Relaxed structures: Pbam Ca2SnO4(010) on I-42d CuInSe2(101)

4 cells of Ca2SnO4(010) on 2 of CuInSe2(101), with [100] along [010]; the film is strained by +0.7% and −0.7% in the plane and +0.1% along its normal. The learned potential PET-MAD placed the film on the substrate, for up to three pairs of terminations. DFT then relaxed up to 6 Å on each side of the interface, with the rest of the substrate held and the rest of the film rigid, and the same atoms of each slab alone.

The interface (32 Ca, 20 Cu, 20 In, 64 O, 40 Se and 16 Sn atoms), relaxed in r2SCAN+rVV10:
192
Lattice="5.7861 0 0 0 12.9748 0 0 0 60.48" pbc="T T F"
Se 1.385 5.8 7.865
Se 4.278 12.288 7.865
Se 4.601 3.359 9.034
Se 1.708 9.846 9.034
In 3.33 1.174 9.241
In 0.437 7.661 9.241
In 2.916 5.156 9.808
In 0.023 11.643 9.808
Se 1.32 0.78 10.769
Se 4.214 7.267 10.769
Cu 5.642 2.715 11.09
Cu 2.749 9.202 11.09
Se 1.292 4.567 11.803
Se 4.185 11.055 11.803
Cu 2.911 0.029 12.432
Cu 0.018 6.517 12.432
Se 4.328 1.921 12.96
Se 1.435 8.408 12.96
In 2.893 3.944 13.754
In 0 10.431 13.754
Se 4.514 5.888 14.402
Se 1.621 12.376 14.402
In 0 1.345 15.049
In 2.893 7.833 15.049
Se 1.446 3.368 15.853
Se 4.34 9.855 15.853
Cu 0 5.234 16.344
Cu 2.893 11.721 16.344
Se 4.165 0.691 16.991
Se 1.272 7.178 16.991
Cu 2.893 2.635 17.638
Cu 0 9.123 17.638
Se 4.34 4.502 18.129
Se 1.446 10.989 18.129
In 0 0.037 18.933
In 2.893 6.524 18.933
Se 1.621 1.981 19.581
Se 4.514 8.469 19.581
In 0 3.926 20.228
In 2.893 10.413 20.228
Se 1.446 5.948 21.032
Se 4.34 12.435 21.032
Cu 2.893 1.327 21.523
Cu 0 7.814 21.523
Se 4.165 3.271 22.17
Se 1.272 9.759 22.17
Cu 2.893 5.216 22.817
Cu 0 11.703 22.817
Se 1.446 0.595 23.308
Se 4.34 7.082 23.308
In 0 2.617 24.112
In 2.893 9.104 24.112
Se 1.621 4.561 24.759
Se 4.514 11.049 24.759
In 2.893 0.018 25.407
In 0 6.506 25.407
Se 4.34 2.041 26.211
Se 1.446 8.528 26.211
Cu 2.893 3.907 26.701
Cu 0 10.395 26.701
Se 4.165 5.851 27.349
Se 1.272 12.339 27.349
Cu 2.911 7.812 27.993
Cu 5.692 1.237 28.06
Se 1.411 3.121 28.426
Se 4.334 9.701 28.435
In 0.009 5.151 29.243
In 2.904 11.722 29.321
Se 1.582 7.098 29.881
Se 4.566 0.586 30.072
In 2.857 2.48 30.486
In 0.054 9.118 30.514
Se 4.359 4.516 31.365
Cu 3.406 6.615 31.37
Se 1.375 11.257 31.574
Se 3.73 8.815 31.983
Se 1.541 1.842 32.569
Cu 5.646 3.377 32.95
Cu 0.172 12.735 32.926
Cu 5.738 10.058 33.024
Ca 3.447 11.383 34.543
O 5.068 0.031 34.576
Ca 3.545 4.974 34.612
Ca 3.515 1.693 34.705
O 5.067 3.334 34.768
Ca 3.613 8.139 34.753
O 5.148 9.841 34.808
O 5.098 6.53 34.86
O 2.181 0.04 35.707
O 2.183 3.331 35.738
O 2.203 6.544 35.735
O 2.2 9.812 35.721
Ca 0.493 1.699 35.821
Ca 0.453 4.955 35.942
Ca 0.502 8.148 35.911
Ca 0.44 11.436 35.942
O 4.244 1.667 37.133
O 4.243 4.916 37.218
O 4.25 8.196 37.198
O 4.236 11.437 37.18
Sn 2.923 0.063 37.621
Sn 2.927 3.314 37.627
Sn 2.948 6.549 37.635
Sn 2.931 9.805 37.629
O 1.606 1.681 38.06
O 1.621 4.94 38.12
O 1.624 8.175 38.095
O 1.607 11.421 38.098
Ca 5.405 1.685 39.373
Ca 5.4 4.929 39.404
Ca 5.403 8.179 39.392
Ca 5.395 11.422 39.404
O 3.697 0.074 39.497
O 3.7 3.291 39.501
O 3.708 6.559 39.514
O 3.699 9.807 39.507
O 0.813 0.068 40.587
O 0.813 3.312 40.587
O 0.813 6.556 40.587
O 0.813 9.8 40.587
Ca 2.509 1.692 40.7
Ca 2.509 4.936 40.7
Ca 2.509 8.18 40.7
Ca 2.509 11.423 40.7
O 4.506 1.676 41.987
O 4.506 4.92 41.987
O 4.506 8.164 41.987
O 4.506 11.407 41.987
Sn 0.033 0.057 42.462
Sn 0.033 3.3 42.462
Sn 0.033 6.544 42.462
Sn 0.033 9.788 42.462
O 1.346 1.681 42.936
O 1.346 4.925 42.936
O 1.346 8.169 42.936
O 1.346 11.412 42.936
Ca 3.341 1.663 44.223
Ca 3.341 4.907 44.223
Ca 3.341 8.151 44.223
Ca 3.341 11.394 44.223
O 5.04 0.045 44.337
O 5.04 3.289 44.337
O 5.04 6.532 44.337
O 5.04 9.776 44.337
O 2.147 0.045 45.433
O 2.147 3.289 45.433
O 2.147 6.533 45.433
O 2.147 9.776 45.433
Ca 0.448 1.665 45.547
Ca 0.448 4.909 45.547
Ca 0.448 8.152 45.547
Ca 0.448 11.396 45.547
O 4.239 1.68 46.833
O 4.239 4.923 46.833
O 4.239 8.167 46.833
O 4.239 11.411 46.833
Sn 2.926 0.055 47.308
Sn 2.926 3.299 47.308
Sn 2.926 6.543 47.308
Sn 2.926 9.787 47.308
O 1.611 1.675 47.746
O 1.611 4.918 47.746
O 1.611 8.162 47.746
O 1.611 11.406 47.746
Ca 5.409 1.676 48.993
Ca 5.409 4.92 48.993
Ca 5.409 8.164 48.993
Ca 5.409 11.407 48.993
O 3.707 0.055 49.186
O 3.707 3.298 49.186
O 3.707 6.542 49.186
O 3.707 9.786 49.186
O 0.829 0.055 50.192
O 0.829 3.298 50.192
O 0.829 6.542 50.192
O 0.829 9.786 50.192
Ca 2.516 1.676 50.456
Ca 2.516 4.92 50.456
Ca 2.516 8.164 50.456
Ca 2.516 11.407 50.456
O 4.48 1.677 51.659
O 4.48 4.921 51.659
O 4.48 8.164 51.659
O 4.48 11.408 51.659
Sn 5.78 0.056 52.016
Sn 5.78 3.3 52.016
Sn 5.78 6.543 52.016
Sn 5.78 9.787 52.016
O 1.121 1.677 52.628
O 1.121 4.921 52.628
O 1.121 8.165 52.628
O 1.121 11.409 52.628

The strained slab of Pbam Ca2SnO4(010) alone (32 Ca, 64 O and 16 Sn atoms), relaxed in r2SCAN+rVV10:
112
Lattice="5.7861 0 0 0 12.9748 0 0 0 32" pbc="T T F"
O 5.095 0.07 7.057
Ca 3.614 1.692 7.077
O 5.095 3.314 7.057
Ca 3.614 4.936 7.077
O 5.095 6.558 7.057
Ca 3.614 8.18 7.077
O 5.095 9.802 7.057
Ca 3.614 11.423 7.077
O 2.192 0.071 8.026
O 2.192 3.314 8.026
O 2.192 6.558 8.026
O 2.192 9.801 8.026
Ca 0.472 1.692 8.179
Ca 0.472 4.936 8.179
Ca 0.472 8.18 8.179
Ca 0.472 11.423 8.179
O 4.221 1.692 9.495
O 4.222 4.936 9.495
O 4.221 8.18 9.495
O 4.222 11.424 9.495
Sn 2.91 0.07 9.943
Sn 2.91 3.314 9.943
Sn 2.91 6.558 9.943
Sn 2.91 9.802 9.943
O 1.597 1.692 10.402
O 1.596 4.936 10.402
O 1.597 8.18 10.402
O 1.596 11.424 10.402
Ca 5.382 1.692 11.697
Ca 5.382 4.935 11.698
Ca 5.382 8.179 11.697
Ca 5.382 11.423 11.698
O 3.682 0.071 11.817
O 3.682 3.314 11.817
O 3.682 6.558 11.817
O 3.682 9.802 11.817
O 0.792 0.072 12.896
O 0.792 3.316 12.896
O 0.792 6.559 12.896
O 0.792 9.803 12.896
Ca 2.487 1.696 13.009
Ca 2.487 4.939 13.009
Ca 2.487 8.183 13.009
Ca 2.487 11.427 13.009
O 4.485 1.68 14.296
O 4.485 4.923 14.296
O 4.485 8.167 14.296
O 4.485 11.411 14.296
Sn 0.012 0.06 14.771
Sn 0.012 3.304 14.771
Sn 0.012 6.547 14.771
Sn 0.012 9.791 14.771
O 1.324 1.685 15.245
O 1.324 4.928 15.245
O 1.324 8.172 15.245
O 1.324 11.416 15.245
Ca 3.32 1.667 16.532
Ca 3.32 4.91 16.532
Ca 3.32 8.154 16.532
Ca 3.32 11.398 16.532
O 5.019 0.048 16.646
O 5.019 3.292 16.646
O 5.019 6.536 16.646
O 5.019 9.78 16.646
O 2.126 0.049 17.742
O 2.126 3.292 17.742
O 2.126 6.536 17.742
O 2.126 9.78 17.742
Ca 0.427 1.668 17.856
Ca 0.427 4.912 17.856
Ca 0.427 8.156 17.856
Ca 0.427 11.4 17.856
O 4.218 1.683 19.142
O 4.218 4.927 19.142
O 4.218 8.17 19.142
O 4.218 11.414 19.142
Sn 2.905 0.059 19.617
Sn 2.905 3.303 19.617
Sn 2.905 6.546 19.617
Sn 2.905 9.79 19.617
O 1.589 1.678 20.055
O 1.589 4.922 20.055
O 1.589 8.165 20.055
O 1.589 11.409 20.055
Ca 5.388 1.68 21.302
Ca 5.388 4.923 21.302
Ca 5.388 8.167 21.302
Ca 5.388 11.411 21.302
O 3.686 0.058 21.495
O 3.686 3.302 21.495
O 3.686 6.545 21.495
O 3.686 9.789 21.495
O 0.807 0.058 22.501
O 0.807 3.302 22.501
O 0.807 6.545 22.501
O 0.807 9.789 22.501
Ca 2.495 1.68 22.765
Ca 2.495 4.923 22.765
Ca 2.495 8.167 22.765
Ca 2.495 11.411 22.765
O 4.459 1.68 23.968
O 4.459 4.924 23.968
O 4.459 8.168 23.968
O 4.459 11.412 23.968
Sn 5.759 0.059 24.325
Sn 5.759 3.303 24.325
Sn 5.759 6.547 24.325
Sn 5.759 9.79 24.325
O 1.1 1.681 24.937
O 1.1 4.925 24.937
O 1.1 8.168 24.937
O 1.1 11.412 24.937

The interface (32 Ca, 20 Cu, 20 In, 64 O, 40 Se and 16 Sn atoms), relaxed in r2SCAN+rVV10:
192
Lattice="5.7861 0 0 0 12.9748 0 0 0 60.48" pbc="T T F"
Se 1.609 2.059 7.788
Se 4.502 8.546 7.788
Cu 0.001 0.68 8.562
Cu 2.894 7.167 8.562
Cu 0.295 3.376 9.156
Cu 3.188 9.863 9.156
Se 1.304 5.729 9.335
Se 4.197 12.217 9.335
In 2.775 1.387 9.98
In 5.669 7.874 9.98
Se 4.431 3.284 10.794
Se 1.538 9.772 10.794
In 2.871 5.309 11.384
In 5.764 11.796 11.384
Se 1.455 0.802 12.186
Se 4.348 7.289 12.186
Cu 0 2.654 12.678
Cu 2.893 9.141 12.678
Se 1.272 4.598 13.325
Se 4.165 11.085 13.325
Cu 2.893 0.055 13.972
Cu 0 6.542 13.972
Se 4.34 1.922 14.463
Se 1.446 8.409 14.463
In 2.893 3.944 15.267
In 0 10.431 15.267
Se 4.514 5.888 15.914
Se 1.621 12.376 15.914
In 0 1.345 16.562
In 2.893 7.833 16.562
Se 1.446 3.368 17.366
Se 4.34 9.855 17.366
Cu 0 5.234 17.857
Cu 2.893 11.721 17.857
Se 4.165 0.691 18.504
Se 1.272 7.178 18.504
Cu 2.893 2.635 19.151
Cu 0 9.123 19.151
Se 4.34 4.502 19.642
Se 1.446 10.989 19.642
In 0 0.037 20.446
In 2.893 6.524 20.446
Se 1.621 1.981 21.093
Se 4.514 8.469 21.093
In 0 3.926 21.741
In 2.893 10.413 21.741
Se 1.446 5.948 22.544
Se 4.34 12.435 22.544
Cu 2.893 1.327 23.035
Cu 0 7.814 23.035
Se 4.165 3.271 23.683
Se 1.272 9.759 23.683
Cu 2.893 5.216 24.33
Cu 0 11.703 24.33
Se 1.446 0.595 24.821
Se 4.34 7.082 24.821
In 0 2.617 25.625
In 2.893 9.104 25.625
Se 1.621 4.561 26.272
Se 4.514 11.049 26.272
In 2.893 0.018 26.92
In 0 6.506 26.92
Se 1.405 8.532 27.694
Se 4.362 2.026 27.755
Cu 0.022 10.457 28.248
Cu 2.864 3.862 28.265
Se 4.152 5.846 28.828
Se 1.312 12.409 28.875
Cu 5.738 1.328 29.638
Cu 2.713 7.671 29.573
Se 4.061 9.692 29.78
Se 1.538 3.089 30.149
In 5.774 5.08 30.742
In 0.544 9.181 30.842
In 3.086 11.908 30.82
Se 1.59 6.994 31.587
Se 4.582 0.816 31.724
Se 1.109 11.174 32.252
In 2.89 2.687 32.453
Se 4.259 4.87 32.775
O 2.055 2.276 34.295
Ca 0.494 0.537 34.653
Ca 0.563 7.107 34.723
Ca 0.468 3.922 34.8
O 2.022 5.458 34.895
O 2.076 8.703 34.908
Ca 0.605 10.316 34.914
O 2.069 12.027 34.966
O 4.928 2.23 35.742
O 4.964 8.709 35.815
O 4.949 11.991 35.793
Ca 3.229 3.918 35.938
O 4.929 5.501 35.856
Ca 3.228 0.603 35.958
Ca 3.213 7.114 35.98
Ca 3.255 10.338 35.962
O 1.204 0.682 37.213
O 1.205 3.811 37.21
O 1.215 7.098 37.305
O 1.214 10.356 37.289
Sn 5.658 2.24 37.692
Sn 5.692 5.493 37.718
Sn 5.689 8.719 37.722
Sn 5.698 11.983 37.692
O 4.358 0.619 38.146
O 4.359 3.855 38.148
O 4.378 7.111 38.211
O 4.381 10.362 38.168
Ca 2.368 0.628 39.462
Ca 2.37 3.854 39.459
Ca 2.372 7.108 39.475
Ca 2.375 10.353 39.462
O 0.657 2.243 39.571
O 0.678 5.46 39.583
O 0.673 8.735 39.6
O 0.677 11.997 39.567
O 3.568 2.244 40.662
O 3.568 5.488 40.662
O 3.568 8.732 40.662
O 3.568 11.975 40.662
Ca 5.264 0.624 40.775
Ca 5.264 3.868 40.775
Ca 5.264 7.112 40.775
Ca 5.264 10.355 40.775
O 1.475 0.608 42.062
O 1.475 3.852 42.062
O 1.475 7.096 42.062
O 1.475 10.339 42.062
Sn 2.788 2.232 42.537
Sn 2.788 5.476 42.537
Sn 2.788 8.72 42.537
Sn 2.788 11.963 42.537
O 4.101 0.613 43.011
O 4.101 3.857 43.011
O 4.101 7.101 43.011
O 4.101 10.344 43.011
Ca 0.311 0.595 44.298
Ca 0.311 3.839 44.298
Ca 0.311 7.083 44.298
Ca 0.311 10.326 44.298
O 2.009 2.221 44.412
O 2.009 5.464 44.412
O 2.009 8.708 44.412
O 2.009 11.952 44.412
O 4.902 2.221 45.508
O 4.902 5.465 45.508
O 4.902 8.708 45.508
O 4.902 11.952 45.508
Ca 3.203 0.597 45.622
Ca 3.203 3.841 45.622
Ca 3.203 7.084 45.622
Ca 3.203 10.328 45.622
O 1.208 0.612 46.908
O 1.208 3.855 46.908
O 1.208 7.099 46.908
O 1.208 10.343 46.908
Sn 5.682 2.231 47.383
Sn 5.682 5.475 47.383
Sn 5.682 8.718 47.383
Sn 5.682 11.962 47.383
O 4.366 0.607 47.821
O 4.366 3.85 47.821
O 4.366 7.094 47.821
O 4.366 10.338 47.821
Ca 2.378 0.608 49.068
Ca 2.378 3.852 49.068
Ca 2.378 7.096 49.068
Ca 2.378 10.339 49.068
O 0.676 2.23 49.261
O 0.676 5.474 49.261
O 0.676 8.718 49.261
O 0.676 11.961 49.261
O 3.584 2.23 50.267
O 3.584 5.474 50.267
O 3.584 8.718 50.267
O 3.584 11.961 50.267
Ca 5.271 0.608 50.531
Ca 5.271 3.852 50.531
Ca 5.271 7.096 50.531
Ca 5.271 10.339 50.531
O 1.45 0.609 51.734
O 1.45 3.853 51.734
O 1.45 7.096 51.734
O 1.45 10.34 51.734
Sn 2.749 2.232 52.091
Sn 2.749 5.475 52.091
Sn 2.749 8.719 52.091
Sn 2.749 11.963 52.091
O 3.877 0.61 52.703
O 3.877 3.853 52.703
O 3.877 7.097 52.703
O 3.877 10.341 52.703

The interface (32 Ca, 20 Cu, 20 In, 64 O, 40 Se and 16 Sn atoms), relaxed in r2SCAN+rVV10:
192
Lattice="5.7861 0 0 0 12.9748 0 0 0 57.6" pbc="T T F"
Se 1.609 2.059 6.742
Se 4.502 8.546 6.742
Cu 0.001 0.68 7.515
Cu 2.894 7.167 7.515
Cu 0.295 3.376 8.11
Cu 3.188 9.863 8.11
Se 1.304 5.729 8.289
Se 4.197 12.217 8.289
In 2.775 1.387 8.933
In 5.669 7.874 8.933
Se 4.431 3.284 9.748
Se 1.538 9.772 9.748
In 2.871 5.309 10.337
In 5.764 11.796 10.337
Se 1.455 0.802 11.139
Se 4.348 7.289 11.139
Cu 0 2.654 11.631
Cu 2.893 9.141 11.631
Se 1.272 4.598 12.279
Se 4.165 11.085 12.279
Cu 2.893 0.055 12.926
Cu 0 6.542 12.926
Se 4.34 1.922 13.417
Se 1.446 8.409 13.417
In 2.893 3.944 14.221
In 0 10.431 14.221
Se 4.514 5.888 14.868
Se 1.621 12.376 14.868
In 0 1.345 15.516
In 2.893 7.833 15.516
Se 1.446 3.368 16.319
Se 4.34 9.855 16.319
Cu 0 5.234 16.81
Cu 2.893 11.721 16.81
Se 4.165 0.691 17.458
Se 1.272 7.178 17.458
Cu 2.893 2.635 18.105
Cu 0 9.123 18.105
Se 4.34 4.502 18.596
Se 1.446 10.989 18.596
In 0 0.037 19.4
In 2.893 6.524 19.4
Se 1.621 1.981 20.047
Se 4.514 8.469 20.047
In 0 3.926 20.694
In 2.893 10.413 20.694
Se 1.446 5.948 21.498
Se 4.34 12.435 21.498
Cu 2.893 1.327 21.989
Cu 0 7.814 21.989
Se 4.165 3.271 22.637
Se 1.272 9.759 22.637
Cu 2.893 5.216 23.284
Cu 0 11.703 23.284
Se 1.446 0.595 23.775
Se 4.34 7.082 23.775
In 0 2.617 24.579
In 2.893 9.104 24.579
Se 1.621 4.561 25.226
Se 4.514 11.049 25.226
In 2.893 0.018 25.873
In 0 6.506 25.873
Se 4.394 2.024 26.665
Se 1.412 8.523 26.693
Cu 3.011 3.925 27.081
Cu 5.678 10.341 27.247
Se 1.214 12.332 27.697
Se 4.193 5.87 27.884
Cu 0.077 1.352 28.477
Cu 2.76 7.76 28.525
Se 1.636 3.184 28.895
Se 4.234 9.546 29.032
In 2.877 11.669 29.576
In 0.277 5.294 29.65
Se 4.585 0.496 30.305
Se 1.298 7.489 30.597
In 3.392 2.655 30.781
Se 0.872 11.199 31.186
In 5.065 9.073 31.571
Se 5.143 4.282 31.779
O 2.61 2.428 32.722
O 2.829 5.56 32.923
O 3.357 8.992 32.882
O 3.116 12.345 33.136
Sn 1.831 7.256 33.357
Sn 1.953 10.65 33.418
Sn 1.53 4.08 33.545
O 0.568 8.926 33.553
Sn 1.74 0.799 33.67
O 0.501 5.816 34.13
O 0.486 2.366 34.174
O 0.612 12.163 34.17
Ca 4.251 5.687 35.129
Ca 4.386 8.931 35.138
O 2.639 7.391 35.215
Ca 4.343 12.202 35.187
Ca 4.291 2.467 35.282
O 2.567 4.04 35.297
O 2.656 10.481 35.294
O 2.659 0.883 35.446
O 5.519 0.828 36.444
O 5.486 4.101 36.411
O 5.509 7.352 36.411
O 5.531 10.527 36.412
Ca 1.391 5.727 36.495
Ca 1.407 2.469 36.594
Ca 1.477 8.932 36.585
Ca 1.429 12.162 36.553
O 3.424 2.466 37.828
O 3.407 5.712 37.801
O 3.41 8.942 37.842
O 3.42 12.169 37.821
Sn 4.729 0.837 38.289
Sn 4.729 4.081 38.289
Sn 4.729 7.325 38.289
Sn 4.729 10.568 38.289
O 0.257 2.461 38.764
O 0.257 5.705 38.764
O 0.257 8.948 38.764
O 0.257 12.192 38.764
Ca 2.253 2.444 40.051
Ca 2.253 5.688 40.051
Ca 2.253 8.931 40.051
Ca 2.253 12.175 40.051
O 3.949 0.825 40.165
O 3.949 4.069 40.165
O 3.949 7.312 40.165
O 3.949 10.556 40.165
O 1.056 0.824 41.261
O 1.056 4.068 41.261
O 1.056 7.312 41.261
O 1.056 10.555 41.261
Ca 5.147 2.444 41.375
Ca 5.147 5.688 41.375
Ca 5.147 8.931 41.375
Ca 5.147 12.175 41.375
O 3.15 2.46 42.662
O 3.15 5.704 42.662
O 3.15 8.947 42.662
O 3.15 12.191 42.662
Sn 1.837 0.836 43.136
Sn 1.837 4.08 43.136
Sn 1.837 7.323 43.136
Sn 1.837 10.567 43.136
O 0.524 2.455 43.611
O 0.524 5.699 43.611
O 0.524 8.942 43.611
O 0.524 12.186 43.611
Ca 4.314 2.473 44.897
Ca 4.314 5.717 44.897
Ca 4.314 8.96 44.897
Ca 4.314 12.204 44.897
O 2.616 0.848 45.012
O 2.616 4.091 45.012
O 2.616 7.335 45.012
O 2.616 10.579 45.012
O 5.509 0.847 46.108
O 5.509 4.091 46.108
O 5.509 7.335 46.108
O 5.509 10.578 46.108
Ca 1.422 2.471 46.221
Ca 1.422 5.715 46.221
Ca 1.422 8.959 46.221
Ca 1.422 12.202 46.221
O 3.422 2.471 47.505
O 3.422 5.715 47.505
O 3.422 8.958 47.505
O 3.422 12.202 47.505
Sn 4.734 0.849 47.978
Sn 4.734 4.092 47.978
Sn 4.734 7.336 47.978
Sn 4.734 10.58 47.978
O 0.261 2.47 48.414
O 0.261 5.714 48.414
O 0.261 8.958 48.414
O 0.261 12.202 48.414
Ca 2.291 2.471 49.738
Ca 2.291 5.715 49.738
Ca 2.291 8.959 49.738
Ca 2.291 12.202 49.738
O 4.01 0.849 49.887
O 4.01 4.093 49.887
O 4.01 7.337 49.887
O 4.01 10.58 49.887
O 1.127 0.849 50.861
Ca 5.432 2.471 50.858
O 1.127 4.093 50.861
Ca 5.432 5.715 50.858
O 1.127 7.336 50.861
Ca 5.432 8.958 50.858
O 1.127 10.58 50.861
Ca 5.432 12.202 50.858

The strained slab of Pbam Ca2SnO4(010) alone (32 Ca, 64 O and 16 Sn atoms), relaxed in r2SCAN+rVV10:
112
Lattice="5.7861 0 0 0 12.9748 0 0 0 32" pbc="T T F"
O 2.943 2.459 7.064
O 2.943 5.703 7.064
O 2.943 8.946 7.064
O 2.943 12.19 7.064
Sn 1.815 0.837 7.658
Sn 1.815 4.081 7.658
Sn 1.815 7.325 7.658
Sn 1.815 10.568 7.658
O 0.522 2.459 8.036
O 0.522 5.703 8.036
O 0.522 8.946 8.036
O 0.522 12.19 8.036
Ca 4.338 2.459 9.232
Ca 4.338 5.702 9.231
Ca 4.338 8.946 9.232
Ca 4.338 12.19 9.231
O 2.647 0.837 9.483
O 2.647 4.08 9.483
O 2.647 7.324 9.483
O 2.648 10.568 9.483
O 5.525 0.837 10.495
O 5.525 4.081 10.495
O 5.525 7.324 10.495
O 5.525 10.568 10.495
Ca 1.443 2.459 10.678
Ca 1.443 5.703 10.678
Ca 1.443 8.946 10.678
Ca 1.443 12.19 10.678
O 3.43 2.457 11.931
O 3.43 5.701 11.931
O 3.43 8.944 11.931
O 3.43 12.188 11.931
Sn 4.744 0.838 12.373
Sn 4.744 4.081 12.373
Sn 4.744 7.325 12.373
Sn 4.744 10.569 12.373
O 0.272 2.462 12.848
O 0.272 5.705 12.848
O 0.272 8.949 12.848
O 0.272 12.193 12.848
Ca 2.268 2.445 14.135
Ca 2.268 5.688 14.135
Ca 2.268 8.932 14.135
Ca 2.268 12.176 14.135
O 3.964 0.826 14.249
O 3.964 4.069 14.249
O 3.964 7.313 14.249
O 3.964 10.557 14.249
O 1.071 0.825 15.345
O 1.071 4.068 15.345
O 1.071 7.312 15.345
O 1.071 10.556 15.345
Ca 5.162 2.445 15.459
Ca 5.162 5.688 15.459
Ca 5.162 8.932 15.459
Ca 5.162 12.176 15.459
O 3.165 2.461 16.746
O 3.165 5.704 16.746
O 3.165 8.948 16.746
O 3.165 12.192 16.746
Sn 1.852 0.837 17.22
Sn 1.852 4.08 17.22
Sn 1.852 7.324 17.22
Sn 1.852 10.568 17.22
O 0.539 2.456 17.695
O 0.539 5.699 17.695
O 0.539 8.943 17.695
O 0.539 12.187 17.695
Ca 4.329 2.474 18.981
Ca 4.329 5.717 18.981
Ca 4.329 8.961 18.981
Ca 4.329 12.205 18.981
O 2.631 0.848 19.096
O 2.631 4.092 19.096
O 2.631 7.336 19.096
O 2.631 10.579 19.096
O 5.524 0.848 20.192
O 5.524 4.092 20.192
O 5.524 7.335 20.192
O 5.524 10.579 20.192
Ca 1.437 2.472 20.305
Ca 1.437 5.716 20.305
Ca 1.437 8.959 20.305
Ca 1.437 12.203 20.305
O 3.438 2.472 21.589
O 3.438 5.715 21.589
O 3.438 8.959 21.589
O 3.438 12.203 21.589
Sn 4.749 0.849 22.062
Sn 4.749 4.093 22.062
Sn 4.749 7.337 22.062
Sn 4.749 10.58 22.062
O 0.276 2.471 22.498
O 0.276 5.715 22.498
O 0.276 8.959 22.498
O 0.276 12.202 22.498
Ca 2.306 2.472 23.822
Ca 2.306 5.715 23.822
Ca 2.306 8.959 23.822
Ca 2.306 12.203 23.822
O 4.025 0.85 23.971
O 4.025 4.094 23.971
O 4.025 7.337 23.971
O 4.025 10.581 23.971
O 1.142 0.849 24.945
Ca 5.447 2.471 24.942
O 1.142 4.093 24.945
Ca 5.447 5.715 24.942
O 1.142 7.337 24.945
Ca 5.447 8.959 24.942
O 1.142 10.58 24.945
Ca 5.447 12.203 24.942
